Relaxed crystal structures

Zr3CoC3 (Pmmm), relaxed in PBEsol:
{"group": "Pmmm", "cell": {"a": 3.291, "b": 6.57, "c": 8.276}, "sites": [["Zr", "2m", 0, 0.2502, 0], ["Zr", "2s", 0.5, 0, 0.2755], ["Zr", "2t", 0.5, 0.5, 0.2777], ["Co", "2n", 0, 0.2229, 0.5], ["C", "1b", 0.5, 0, 0], ["C", "1f", 0.5, 0.5, 0], ["C", "4u", 0, 0.2523, 0.2769]]}

Zr6Co2C5N (Pmmm), relaxed in PBEsol:
{"group": "Pmmm", "cell": {"a": 3.279, "b": 6.546, "c": 8.228}, "sites": [["Zr", "2m", 0, 0.2514, 0], ["Zr", "2s", 0.5, 0, 0.2745], ["Zr", "2t", 0.5, 0.5, 0.2795], ["Co", "2n", 0, 0.2186, 0.5], ["N", "1b", 0.5, 0, 0], ["C", "1f", 0.5, 0.5, 0], ["C", "4u", 0, 0.2512, 0.2755]]}

Zr6Co2C5N (Pmmm), relaxed in PBEsol:
{"group": "Pmmm", "cell": {"a": 6.539, "b": 6.551, "c": 8.237}, "sites": [["Zr", "2q", 0, 0, 0.2773], ["Zr", "2r", 0, 0.5, 0.275], ["Zr", "2s", 0.5, 0, 0.2786], ["Zr", "2t", 0.5, 0.5, 0.2794], ["Zr", "4y", 0.2503, 0.2498, 0], ["Co", "4z", 0.2239, 0.2532, 0.5], ["C", "1a", 0, 0, 0], ["C", "1f", 0.5, 0.5, 0], ["C", "8A", 0.2521, 0.2499, 0.2751], ["N", "1b", 0.5, 0, 0], ["N", "1e", 0, 0.5, 0]]}

Zr12Co4C11N (Pmmm), relaxed in PBEsol:
{"group": "Pmmm", "cell": {"a": 6.569, "b": 6.56, "c": 8.251}, "sites": [["N", "1a", 0, 0, 0], ["C", "1b", 0.5, 0, 0], ["C", "1e", 0, 0.5, 0], ["C", "1f", 0.5, 0.5, 0], ["Zr", "4y", 0.2507, 0.2508, 0], ["Zr", "2q", 0, 0, 0.2729], ["Zr", "2s", 0.5, 0, 0.2766], ["Zr", "2r", 0, 0.5, 0.2784], ["Zr", "2t", 0.5, 0.5, 0.2785], ["Co", "4z", 0.244, 0.2207, 0.5], ["C", "8A", 0.2495, 0.2516, 0.2763]]}
